Relaxed structures from a DFT study of C at the (11-21)[1-100] symmetric tilt grain boundary in hcp Ru

They can include metastable forms and reference structures, such as a clean host or a free molecule. Learned potentials proposed many of the starting structures, and made any amorphous part.

A periodic cell (CRu160), relaxed in r2SCAN with the first 28 atoms held:
161
Lattice="9.3673 0 0 -4.6836 8.9433 0 0 0 25.8807" pbc="T T T"
Ru 2.342 2.517 0
Ru 7.025 2.517 0
Ru 0 6.989 0
Ru 4.684 6.989 0
Ru 1.033 0.376 0.723
Ru 5.717 0.376 0.723
Ru -1.309 4.848 0.723
Ru 3.375 4.848 0.723
Ru 0.158 2.822 1.337
Ru 4.842 2.822 1.337
Ru -2.184 7.294 1.337
Ru 2.5 7.294 1.337
Ru 3.35 0.806 1.944
Ru 8.034 0.806 1.944
Ru 1.008 5.278 1.944
Ru 5.692 5.278 1.944
Ru 1.333 0.806 23.937
Ru 6.017 0.806 23.937
Ru -1.008 5.278 23.937
Ru 3.675 5.278 23.937
Ru -0.158 2.822 24.543
Ru 4.526 2.822 24.543
Ru -2.5 7.294 24.543
Ru 2.184 7.294 24.543
Ru 3.65 0.376 25.157
Ru 8.334 0.376 25.157
Ru 1.309 4.848 25.157
Ru 5.992 4.848 25.157
Ru 2.497 3.227 2.603
Ru 7.18 3.226 2.603
Ru 0.156 7.698 2.604
Ru 4.838 7.7 2.6
Ru 0.972 1.199 3.242
Ru 5.655 1.199 3.243
Ru -1.37 5.672 3.241
Ru 3.314 5.672 3.242
Ru 0.188 3.654 3.879
Ru 4.871 3.653 3.879
Ru -2.155 8.122 3.873
Ru 2.53 8.125 3.881
Ru 3.306 1.623 4.53
Ru 7.994 1.623 4.531
Ru 0.965 6.095 4.534
Ru 5.652 6.093 4.522
Ru 2.525 4.069 5.176
Ru 7.21 4.064 5.178
Ru 0.185 8.538 5.178
Ru 4.871 8.535 5.178
Ru 0.968 2.039 5.821
Ru 5.654 2.031 5.825
Ru -1.375 6.504 5.823
Ru 3.311 6.504 5.824
Ru 2.527 0.004 6.466
Ru 0.179 4.47 6.46
Ru 4.871 4.476 6.457
Ru 2.525 8.941 6.458
Ru 7.99 2.438 7.096
Ru 3.322 2.462 7.075
Ru 0.968 6.904 7.098
Ru 5.65 6.909 7.105
Ru 0.165 0.415 7.711
Ru 4.859 0.399 7.735
Ru -2.159 4.871 7.741
Ru 2.529 4.871 7.747
Ru 5.65 2.847 8.389
Ru 0.963 2.858 8.385
Ru -1.358 7.29 8.37
Ru 3.314 7.317 8.388
Ru 2.578 0.826 8.941
Ru 0.188 5.284 9.045
Ru 4.868 5.262 9.043
Ru 7.208 0.814 9.057
Ru -3.764 7.684 9.618
Ru -1.379 3.29 9.682
Ru 3.317 3.272 9.701
Ru 0.972 7.731 9.696
Ru 0.062 1.278 10.335
Ru 4.874 1.252 10.33
Ru -2.182 5.699 10.331
Ru 2.497 5.698 10.332
C 1.771 0.246 10.672
Ru 1.007 3.674 10.999
Ru 5.692 3.657 10.993
Ru -1.242 8.115 11.025
Ru 3.307 8.1 11.006
Ru 7.178 1.63 11.605
Ru 0.172 6.072 11.632
Ru 4.846 6.101 11.593
Ru 2.484 1.698 11.786
Ru -1.322 4.074 12.223
Ru 3.395 4.122 12.236
Ru 1.024 8.553 12.223
Ru -3.681 8.453 12.332
Ru 4.726 1.96 12.929
Ru -0.027 1.948 12.979
Ru -2.329 6.383 12.979
Ru 2.339 6.425 12.958
Ru 1.309 4.089 13.671
Ru 5.988 4.09 13.681
Ru -1.036 8.567 13.687
Ru 3.613 8.572 13.684
Ru 2.159 1.652 14.336
Ru 6.865 1.655 14.31
Ru -0.153 6.121 14.3
Ru 4.525 6.12 14.283
Ru -1.002 3.664 14.902
Ru 3.67 3.666 14.896
Ru -3.343 8.137 14.934
Ru 1.323 8.143 14.911
Ru -0.151 1.244 15.57
Ru 4.522 1.245 15.569
Ru -2.5 5.71 15.573
Ru 2.187 5.714 15.56
Ru 1.368 3.278 16.213
Ru 6.053 3.271 16.209
Ru -0.98 7.744 16.208
Ru 3.708 7.742 16.206
Ru 6.831 0.817 16.845
Ru -0.191 5.293 16.844
Ru 4.494 5.287 16.836
Ru 2.149 0.818 16.863
Ru -0.968 2.847 17.492
Ru 3.716 2.849 17.496
Ru -3.312 7.316 17.504
Ru 1.375 7.319 17.493
Ru -0.187 0.403 18.148
Ru 4.498 0.405 18.143
Ru -2.528 4.876 18.146
Ru 2.156 4.878 18.146
Ru 1.369 2.44 18.791
Ru 6.055 2.438 18.787
Ru -0.973 6.91 18.789
Ru 3.712 6.908 18.786
Ru -0.184 4.471 19.422
Ru 4.502 4.471 19.422
Ru -2.525 8.941 19.429
Ru 2.159 8.94 19.423
Ru -0.972 2.034 20.057
Ru 3.712 2.034 20.057
Ru -3.313 6.504 20.061
Ru 1.369 6.505 20.058
Ru 2.156 4.066 20.702
Ru 6.84 4.064 20.702
Ru -0.186 8.536 20.702
Ru 4.497 8.536 20.703
Ru 6.057 1.622 21.35
Ru 3.716 6.094 21.35
Ru 1.374 1.623 21.352
Ru -0.968 6.094 21.35
Ru -0.189 3.652 22.001
Ru 4.494 3.652 22
Ru -2.531 8.124 22.001
Ru 2.152 8.124 22.001
Ru 3.711 1.201 22.638
Ru 8.394 1.2 22.638
Ru 1.369 5.672 22.638
Ru 6.053 5.672 22.638
Ru 2.185 3.226 23.278
Ru 6.869 3.226 23.278
Ru -0.157 7.698 23.279
Ru 4.527 7.697 23.278

A periodic cell (CRu160), relaxed in r2SCAN with the first 28 atoms held:
161
Lattice="9.3673 0 0 -4.6836 8.9433 0 0 0 25.8807" pbc="T T T"
Ru 2.342 2.517 0
Ru 7.025 2.517 0
Ru 0 6.989 0
Ru 4.684 6.989 0
Ru 1.033 0.376 0.723
Ru 5.717 0.376 0.723
Ru -1.309 4.848 0.723
Ru 3.375 4.848 0.723
Ru 0.158 2.822 1.337
Ru 4.842 2.822 1.337
Ru -2.184 7.294 1.337
Ru 2.5 7.294 1.337
Ru 3.35 0.806 1.944
Ru 8.034 0.806 1.944
Ru 1.008 5.278 1.944
Ru 5.692 5.278 1.944
Ru 1.333 0.806 23.937
Ru 6.017 0.806 23.937
Ru -1.008 5.278 23.937
Ru 3.675 5.278 23.937
Ru -0.158 2.822 24.543
Ru 4.526 2.822 24.543
Ru -2.5 7.294 24.543
Ru 2.184 7.294 24.543
Ru 3.65 0.376 25.157
Ru 8.334 0.376 25.157
Ru 1.309 4.848 25.157
Ru 5.992 4.848 25.157
Ru 2.496 3.227 2.603
Ru 7.18 3.227 2.602
Ru 0.154 7.698 2.602
Ru 4.838 7.699 2.603
Ru 0.972 1.2 3.243
Ru 5.655 1.2 3.243
Ru -1.37 5.671 3.243
Ru 3.313 5.671 3.243
Ru 0.188 3.653 3.879
Ru 4.872 3.653 3.879
Ru -2.154 8.125 3.88
Ru 2.53 8.125 3.88
Ru 3.309 1.623 4.531
Ru 7.992 1.622 4.531
Ru 0.967 6.094 4.53
Ru 5.651 6.094 4.531
Ru 2.526 4.065 5.18
Ru 7.21 4.064 5.18
Ru 0.184 8.536 5.179
Ru 4.868 8.536 5.18
Ru 0.97 2.033 5.823
Ru 5.654 2.033 5.823
Ru -1.372 6.504 5.823
Ru 3.312 6.504 5.824
Ru 2.523 0 6.458
Ru 7.207 0 6.458
Ru 0.181 4.471 6.457
Ru 4.865 4.472 6.456
Ru 3.313 2.438 7.093
Ru 7.996 2.437 7.094
Ru 0.971 6.908 7.091
Ru 5.654 6.908 7.092
Ru 0.185 0.405 7.735
Ru 4.869 0.405 7.736
Ru -2.156 4.877 7.739
Ru 2.528 4.876 7.738
Ru 0.968 2.847 8.386
Ru 5.652 2.847 8.382
Ru -1.375 7.32 8.386
Ru 3.308 7.319 8.387
Ru 2.531 0.82 9.035
Ru 7.214 0.819 9.039
Ru 0.19 5.289 9.031
Ru 4.873 5.288 9.034
Ru -1.366 3.27 9.677
Ru 3.317 3.272 9.677
Ru -3.712 7.743 9.67
Ru 0.975 7.744 9.669
Ru 0.153 1.244 10.312
Ru 4.842 1.244 10.309
Ru -2.186 5.715 10.314
Ru 2.493 5.717 10.319
Ru 1.006 3.664 10.973
Ru 5.698 3.661 10.972
Ru -1.335 8.14 10.97
Ru 3.349 8.134 10.982
Ru 7.19 1.642 11.588
Ru 2.496 1.65 11.583
Ru 0.164 6.123 11.559
Ru 4.849 6.12 11.567
Ru -1.3 4.097 12.201
Ru 3.395 4.099 12.207
Ru -3.649 8.567 12.19
Ru 1.03 8.566 12.193
Ru 0.008 1.949 12.913
Ru 4.665 1.936 12.921
Ru -2.375 6.425 12.936
Ru 2.315 6.42 12.936
Ru 1.315 4.079 13.634
Ru 5.975 4.055 13.607
Ru -1.032 8.563 13.648
Ru 3.65 8.564 13.64
Ru -0.134 6.103 14.194
Ru 4.541 6.122 14.242
Ru 2.185 1.648 14.254
Ru 6.858 1.641 14.26
Ru -1.001 3.644 14.845
Ru -3.373 8.161 14.841
Ru 3.674 3.665 14.86
Ru 1.323 8.13 14.864
Ru -2.547 5.694 15.427
Ru -0.163 1.244 15.533
Ru 4.534 1.266 15.527
Ru 2.176 5.711 15.535
Ru -0.928 7.801 16.106
Ru 1.385 3.237 16.164
Ru 6.048 3.257 16.172
Ru 3.711 7.739 16.174
Ru 2.145 0.829 16.817
Ru 6.836 0.826 16.82
Ru -0.086 5.253 16.795
Ru 4.455 5.267 16.805
C -1.752 6.3 17.148
Ru -0.966 2.835 17.473
Ru 3.713 2.838 17.472
Ru 1.409 7.335 17.478
Ru -3.418 7.352 17.481
Ru -0.203 0.429 18.133
Ru 4.501 0.413 18.129
Ru 2.151 4.874 18.124
Ru 6.785 4.814 18.198
Ru 1.37 2.43 18.771
Ru 6.049 2.405 18.777
Ru 3.714 6.909 18.77
Ru -0.924 6.919 18.863
Ru 2.152 0.011 19.421
Ru -0.168 4.445 19.436
Ru 4.507 4.466 19.415
Ru 2.162 8.941 19.417
Ru 3.711 2.032 20.047
Ru -0.973 2.029 20.053
Ru -3.332 6.514 20.085
Ru 1.359 6.505 20.052
Ru 2.152 4.064 20.694
Ru 6.833 4.065 20.693
Ru 4.493 8.538 20.699
Ru -0.181 8.561 20.715
Ru 1.372 1.624 21.347
Ru 6.062 1.624 21.349
Ru -0.964 6.095 21.346
Ru 3.717 6.093 21.346
Ru -0.191 3.651 22
Ru 4.493 3.653 21.999
Ru -2.533 8.13 22.003
Ru 2.152 8.122 21.997
Ru 3.708 1.204 22.64
Ru 8.393 1.2 22.637
Ru 1.368 5.675 22.638
Ru 6.053 5.672 22.638
Ru 2.182 3.228 23.274
Ru 6.869 3.226 23.282
Ru -0.158 7.698 23.278
Ru 4.527 7.698 23.276

A periodic cell (CRu160), relaxed in r2SCAN with the first 28 atoms held:
161
Lattice="9.3673 0 0 -4.6836 8.9433 0 0 0 25.8807" pbc="T T T"
Ru 2.342 2.517 0
Ru 7.025 2.517 0
Ru 0 6.989 0
Ru 4.684 6.989 0
Ru 1.033 0.376 0.723
Ru 5.717 0.376 0.723
Ru -1.309 4.848 0.723
Ru 3.375 4.848 0.723
Ru 0.158 2.822 1.337
Ru 4.842 2.822 1.337
Ru -2.184 7.294 1.337
Ru 2.5 7.294 1.337
Ru 3.35 0.806 1.944
Ru 8.034 0.806 1.944
Ru 1.008 5.278 1.944
Ru 5.692 5.278 1.944
Ru 1.333 0.806 23.937
Ru 6.017 0.806 23.937
Ru -1.008 5.278 23.937
Ru 3.675 5.278 23.937
Ru -0.158 2.822 24.543
Ru 4.526 2.822 24.543
Ru -2.5 7.294 24.543
Ru 2.184 7.294 24.543
Ru 3.65 0.376 25.157
Ru 8.334 0.376 25.157
Ru 1.309 4.848 25.157
Ru 5.992 4.848 25.157
Ru 2.496 3.227 2.598
Ru 7.18 3.23 2.604
Ru 0.155 7.702 2.603
Ru 4.838 7.7 2.603
Ru 0.973 1.202 3.239
Ru 5.653 1.204 3.246
Ru -1.37 5.676 3.244
Ru 3.311 5.674 3.243
Ru 0.189 3.658 3.878
Ru 4.871 3.661 3.878
Ru -2.155 8.129 3.881
Ru 2.528 8.132 3.878
Ru 3.306 1.627 4.531
Ru 7.99 1.628 4.532
Ru 0.965 6.105 4.529
Ru 5.649 6.098 4.535
Ru 2.529 4.072 5.186
Ru 7.21 4.07 5.184
Ru 0.182 8.544 5.182
Ru 4.87 8.544 5.181
Ru 0.965 2.04 5.829
Ru 5.65 2.041 5.829
Ru -1.377 6.515 5.825
Ru 3.315 6.534 5.812
Ru 0.164 4.49 6.429
Ru 2.521 0.005 6.46
Ru 7.206 0.005 6.467
Ru 4.854 4.478 6.462
Ru 3.329 2.424 7.081
Ru 8.003 2.443 7.096
Ru 0.964 6.929 7.095
Ru 5.655 6.915 7.098
Ru 0.18 0.387 7.745
Ru 4.871 0.41 7.75
Ru 2.57 4.892 7.673
Ru -2.152 4.89 7.752
Ru 0.909 2.8 8.323
Ru 5.652 2.856 8.405
Ru 3.309 7.337 8.405
Ru -1.393 7.362 8.393
Ru 2.532 0.824 9.06
Ru 7.216 0.827 9.06
Ru 0.089 5.343 9.056
Ru 4.906 5.324 9.055
C 1.733 4.258 9.412
Ru -1.399 3.265 9.711
Ru 3.432 3.258 9.728
Ru -3.709 7.768 9.698
Ru 0.967 7.771 9.704
Ru 0.156 1.243 10.342
Ru -2.182 5.729 10.337
Ru 4.846 1.229 10.356
Ru 2.529 5.79 10.426
Ru 5.692 3.685 11.001
Ru -1.34 8.151 11.003
Ru 3.357 8.19 11.009
Ru 0.978 3.625 11.132
Ru 2.538 1.632 11.643
Ru 7.183 1.666 11.619
Ru 4.828 6.149 11.612
Ru 0.126 6.164 11.644
Ru -1.29 4.113 12.244
Ru -3.656 8.582 12.237
Ru 1.043 8.576 12.242
Ru 3.447 4.103 12.306
Ru -2.335 6.426 12.948
Ru -0.061 1.938 13.013
Ru 4.692 1.937 12.975
Ru 2.342 6.416 12.951
Ru 1.314 4.076 13.688
Ru 5.981 4.08 13.67
Ru 3.648 8.537 13.689
Ru -1.025 8.554 13.684
Ru 2.174 1.623 14.288
Ru 6.888 1.634 14.29
Ru -0.159 6.1 14.3
Ru 4.518 6.096 14.303
Ru 3.668 3.643 14.916
Ru -1.003 3.651 14.921
Ru -3.351 8.117 14.899
Ru 1.331 8.123 14.902
Ru -0.155 1.226 15.571
Ru 4.519 1.228 15.576
Ru -2.499 5.7 15.557
Ru 2.184 5.703 15.574
Ru 1.369 3.252 16.209
Ru 6.054 3.255 16.2
Ru -0.973 7.724 16.204
Ru 3.715 7.727 16.21
Ru 2.156 0.802 16.843
Ru 6.835 0.803 16.844
Ru 4.495 5.273 16.845
Ru -0.19 5.278 16.85
Ru -0.969 2.835 17.496
Ru 3.715 2.834 17.502
Ru -3.309 7.306 17.492
Ru 1.374 7.308 17.495
Ru -0.184 0.392 18.149
Ru 4.498 0.393 18.143
Ru -2.528 4.865 18.141
Ru 2.157 4.867 18.143
Ru 1.371 2.428 18.787
Ru 6.055 2.428 18.786
Ru -0.971 6.9 18.788
Ru 3.714 6.899 18.787
Ru -0.183 4.461 19.422
Ru 4.502 4.461 19.423
Ru -2.524 8.932 19.422
Ru 2.16 8.934 19.422
Ru -0.972 2.026 20.059
Ru 3.712 2.025 20.058
Ru -3.313 6.497 20.056
Ru 1.37 6.498 20.057
Ru 2.156 4.058 20.702
Ru 6.84 4.058 20.701
Ru -0.185 8.53 20.702
Ru 4.498 8.529 20.701
Ru 1.375 1.617 21.349
Ru 6.058 1.617 21.35
Ru -0.967 6.088 21.349
Ru 3.716 6.089 21.35
Ru -0.189 3.648 22.001
Ru 4.495 3.648 22
Ru -2.531 8.119 22
Ru 2.153 8.12 22.001
Ru 3.71 1.197 22.638
Ru 8.394 1.197 22.638
Ru 1.369 5.668 22.638
Ru 6.052 5.669 22.637
Ru 2.186 3.224 23.278
Ru 6.869 3.224 23.278
Ru -0.157 7.696 23.278
Ru 4.527 7.695 23.278

A periodic cell (CRu160), relaxed in r2SCAN with the first 28 atoms held:
161
Lattice="9.3673 0 0 -4.6836 8.9433 0 0 0 25.8807" pbc="T T T"
Ru 2.342 2.517 0
Ru 7.025 2.517 0
Ru 0 6.989 0
Ru 4.684 6.989 0
Ru 1.033 0.376 0.723
Ru 5.717 0.376 0.723
Ru -1.309 4.848 0.723
Ru 3.375 4.848 0.723
Ru 0.158 2.822 1.337
Ru 4.842 2.822 1.337
Ru -2.184 7.294 1.337
Ru 2.5 7.294 1.337
Ru 3.35 0.806 1.944
Ru 8.034 0.806 1.944
Ru 1.008 5.278 1.944
Ru 5.692 5.278 1.944
Ru 1.333 0.806 23.937
Ru 6.017 0.806 23.937
Ru -1.008 5.278 23.937
Ru 3.675 5.278 23.937
Ru -0.158 2.822 24.543
Ru 4.526 2.822 24.543
Ru -2.5 7.294 24.543
Ru 2.184 7.294 24.543
Ru 3.65 0.376 25.157
Ru 8.334 0.376 25.157
Ru 1.309 4.848 25.157
Ru 5.992 4.848 25.157
Ru 2.494 3.232 2.599
Ru 7.177 3.233 2.597
Ru 0.153 7.704 2.6
Ru 4.836 7.705 2.6
Ru 0.967 1.208 3.241
Ru 5.651 1.208 3.239
Ru -1.375 5.68 3.242
Ru 3.309 5.679 3.242
Ru 0.182 3.665 3.877
Ru 4.866 3.663 3.875
Ru -2.159 8.136 3.878
Ru 2.524 8.135 3.877
Ru 3.299 1.636 4.527
Ru 7.984 1.636 4.523
Ru 0.96 6.107 4.529
Ru 5.642 6.111 4.53
Ru 2.516 4.081 5.176
Ru 7.199 4.086 5.173
Ru 0.176 8.553 5.174
Ru 4.86 8.553 5.178
Ru 0.96 2.049 5.814
Ru 5.64 2.051 5.817
Ru -1.381 6.527 5.821
Ru 3.303 6.526 5.821
Ru 2.514 0.02 6.459
Ru 7.194 0.02 6.452
Ru 0.168 4.495 6.453
Ru 4.853 4.497 6.453
Ru 3.297 2.46 7.086
Ru 7.967 2.45 7.058
Ru 0.958 6.936 7.09
Ru 5.643 6.936 7.09
Ru 0.175 0.428 7.74
Ru 4.849 0.429 7.733
Ru -2.175 4.913 7.717
Ru 2.513 4.917 7.729
Ru 0.966 2.881 8.385
Ru 5.622 2.868 8.366
Ru -1.39 7.332 8.407
Ru 3.298 7.355 8.388
Ru 2.512 0.84 9.039
Ru 7.205 0.842 9.031
Ru 0.192 5.349 9.034
Ru 4.842 5.329 9.026
Ru -1.315 3.269 9.538
Ru 3.243 3.295 9.629
Ru -3.719 7.769 9.688
Ru 0.977 7.8 9.654
Ru 0.153 1.266 10.319
Ru 4.795 1.252 10.307
Ru 2.491 5.764 10.325
Ru -2.199 5.754 10.377
Ru 5.422 3.648 10.958
Ru 0.996 3.724 10.984
Ru -1.352 8.159 11.008
Ru 3.34 8.209 10.999
C 7.266 3.845 11.21
Ru 2.494 1.69 11.582
Ru 7.206 1.76 11.6
Ru 4.806 6.193 11.598
Ru 0.232 6.251 11.57
Ru -3.649 8.615 12.213
Ru 1.078 8.655 12.235
Ru 3.36 4.153 12.264
Ru -0.932 4.312 12.584
Ru 0.008 1.926 13.001
Ru 4.601 1.95 12.995
Ru 2.298 6.438 12.993
Ru -2.448 6.465 13.029
Ru 6.043 4.029 13.622
Ru 1.364 4.026 13.728
Ru -0.988 8.517 13.685
Ru 3.687 8.522 13.689
Ru 2.226 1.598 14.285
Ru 6.882 1.587 14.262
Ru -0.134 6.08 14.319
Ru 4.564 6.059 14.265
Ru 3.733 3.628 14.935
Ru -3.339 8.101 14.916
Ru 1.35 8.106 14.909
Ru -0.991 3.623 14.972
Ru -0.156 1.202 15.586
Ru 4.542 1.202 15.573
Ru -2.498 5.686 15.565
Ru 2.193 5.68 15.571
Ru 1.396 3.224 16.221
Ru 6.072 3.228 16.191
Ru -0.955 7.711 16.214
Ru 3.733 7.699 16.203
Ru 6.857 0.786 16.849
Ru 2.168 0.79 16.852
Ru -0.172 5.259 16.864
Ru 4.515 5.256 16.855
Ru -0.949 2.813 17.532
Ru 3.735 2.819 17.502
Ru -3.294 7.29 17.495
Ru 1.389 7.293 17.5
Ru -0.17 0.374 18.149
Ru -2.511 4.849 18.148
Ru 2.172 4.852 18.15
Ru 4.514 0.379 18.151
Ru 1.384 2.414 18.794
Ru 6.067 2.415 18.786
Ru -0.959 6.886 18.792
Ru 3.725 6.885 18.789
Ru 4.513 4.449 19.424
Ru -0.17 4.45 19.433
Ru -2.513 8.919 19.425
Ru 2.17 8.921 19.424
Ru -0.96 2.013 20.066
Ru 3.723 2.016 20.064
Ru -3.303 6.486 20.06
Ru 1.382 6.488 20.06
Ru 2.166 4.048 20.707
Ru 6.849 4.047 20.706
Ru -0.176 8.519 20.705
Ru 4.508 8.517 20.705
Ru 1.382 1.608 21.355
Ru 6.065 1.609 21.353
Ru -0.961 6.081 21.354
Ru 3.724 6.08 21.351
Ru -0.182 3.641 22.007
Ru 4.501 3.641 22.004
Ru -2.525 8.114 22.004
Ru 2.16 8.113 22.003
Ru 3.715 1.192 22.639
Ru 8.398 1.192 22.638
Ru 1.373 5.664 22.64
Ru 6.056 5.663 22.639
Ru 2.189 3.22 23.28
Ru 6.873 3.221 23.279
Ru -0.152 7.693 23.279
Ru 4.53 7.692 23.279

A periodic cell (CRu160), relaxed in r2SCAN with the first 28 atoms held:
161
Lattice="9.3673 0 0 -4.6836 8.9433 0 0 0 25.8807" pbc="T T T"
Ru 2.342 2.517 0
Ru 7.025 2.517 0
Ru 0 6.989 0
Ru 4.684 6.989 0
Ru 1.033 0.376 0.723
Ru 5.717 0.376 0.723
Ru -1.309 4.848 0.723
Ru 3.375 4.848 0.723
Ru 0.158 2.822 1.337
Ru 4.842 2.822 1.337
Ru -2.184 7.294 1.337
Ru 2.5 7.294 1.337
Ru 3.35 0.806 1.944
Ru 8.034 0.806 1.944
Ru 1.008 5.278 1.944
Ru 5.692 5.278 1.944
Ru 1.333 0.806 23.937
Ru 6.017 0.806 23.937
Ru -1.008 5.278 23.937
Ru 3.675 5.278 23.937
Ru -0.158 2.822 24.543
Ru 4.526 2.822 24.543
Ru -2.5 7.294 24.543
Ru 2.184 7.294 24.543
Ru 3.65 0.376 25.157
Ru 8.334 0.376 25.157
Ru 1.309 4.848 25.157
Ru 5.992 4.848 25.157
Ru 2.498 3.233 2.602
Ru 7.182 3.231 2.603
Ru 0.157 7.704 2.6
Ru 4.839 7.704 2.602
Ru 0.972 1.208 3.244
Ru 5.656 1.207 3.243
Ru -1.369 5.679 3.241
Ru 3.314 5.679 3.243
Ru 0.188 3.663 3.877
Ru 4.873 3.663 3.882
Ru -2.152 8.134 3.877
Ru 2.532 8.134 3.879
Ru 3.309 1.639 4.528
Ru 7.994 1.631 4.531
Ru 0.968 6.107 4.528
Ru 5.653 6.105 4.529
Ru 2.528 4.079 5.18
Ru 7.211 4.076 5.175
Ru 4.872 8.549 5.179
Ru 0.185 8.552 5.18
Ru 0.97 2.05 5.818
Ru 5.654 2.052 5.826
Ru -1.371 6.518 5.819
Ru 3.314 6.522 5.825
Ru 2.532 0.01 6.443
Ru 7.207 0.016 6.46
Ru 0.183 4.493 6.455
Ru 4.868 4.5 6.456
Ru 3.322 2.468 7.087
Ru 7.993 2.456 7.092
Ru 0.981 6.932 7.087
Ru 5.658 6.931 7.098
Ru 0.177 0.429 7.744
Ru 4.881 0.423 7.734
Ru -2.153 4.892 7.738
Ru 2.53 4.896 7.747
Ru 0.955 2.88 8.385
Ru 5.647 2.87 8.385
Ru -1.373 7.325 8.374
Ru 3.315 7.338 8.404
Ru 7.225 0.831 9.043
Ru 2.485 0.881 8.951
Ru 0.179 5.343 8.996
Ru 4.868 5.313 9.05
Ru -1.35 3.29 9.676
Ru 3.313 3.328 9.704
Ru 1.004 7.745 9.694
Ru -3.7 7.76 9.663
Ru 0.175 1.262 10.34
Ru 4.916 1.298 10.318
Ru -2.204 5.677 10.287
Ru 2.51 5.725 10.363
C 3.086 0.813 10.801
Ru 0.885 3.771 10.898
Ru 5.681 3.682 10.992
Ru -1.305 7.904 11.023
Ru 3.337 8.172 10.99
Ru 7.172 1.676 11.612
Ru 4.873 6.24 11.563
Ru 0.225 6.063 11.658
Ru 2.268 2.071 11.887
Ru -1.33 4.111 12.24
Ru 1.079 8.585 12.265
Ru -3.537 8.666 12.279
Ru 3.603 4.255 12.385
Ru 4.686 1.944 12.941
Ru -0.069 1.952 12.991
Ru -2.407 6.421 12.995
Ru 2.312 6.452 13
Ru 1.329 4.062 13.646
Ru 5.975 4.038 13.675
Ru -1.033 8.515 13.676
Ru 3.675 8.537 13.662
Ru 2.163 1.592 14.341
Ru 6.838 1.587 14.303
Ru -0.158 6.075 14.286
Ru 4.535 6.063 14.272
Ru -0.989 3.625 14.911
Ru 3.662 3.632 14.914
Ru -3.353 8.097 14.921
Ru 1.338 8.093 14.922
Ru -0.168 1.201 15.574
Ru 4.515 1.203 15.568
Ru -2.503 5.673 15.558
Ru 2.168 5.675 15.569
Ru 1.361 3.232 16.207
Ru 6.056 3.231 16.208
Ru -0.978 7.705 16.203
Ru 3.707 7.7 16.195
Ru 6.832 0.784 16.849
Ru -0.192 5.261 16.843
Ru 4.49 5.251 16.842
Ru 2.146 0.778 16.873
Ru -0.972 2.82 17.493
Ru 3.712 2.813 17.508
Ru -3.313 7.284 17.498
Ru 1.373 7.287 17.496
Ru -0.19 0.376 18.145
Ru 4.496 0.374 18.142
Ru -2.53 4.847 18.146
Ru 2.155 4.847 18.146
Ru 1.367 2.414 18.789
Ru 6.051 2.411 18.786
Ru -0.974 6.883 18.786
Ru 3.711 6.883 18.785
Ru -0.185 4.447 19.422
Ru 4.499 4.448 19.421
Ru -2.528 8.917 19.427
Ru 2.157 8.918 19.424
Ru -0.973 2.013 20.059
Ru 3.711 2.012 20.059
Ru -3.315 6.484 20.058
Ru 1.368 6.484 20.059
Ru 2.155 4.047 20.703
Ru 6.839 4.046 20.7
Ru -0.187 8.517 20.704
Ru 4.495 8.516 20.703
Ru 1.372 1.607 21.353
Ru 6.057 1.607 21.351
Ru -0.969 6.079 21.35
Ru 3.715 6.079 21.35
Ru -0.19 3.64 22.001
Ru 4.495 3.64 22.002
Ru -2.531 8.112 22.001
Ru 2.152 8.112 22.001
Ru 3.709 1.192 22.638
Ru 8.392 1.191 22.638
Ru 1.368 5.662 22.638
Ru 6.052 5.663 22.637
Ru 2.186 3.22 23.278
Ru 6.869 3.22 23.278
Ru -0.157 7.692 23.277
Ru 4.527 7.692 23.277
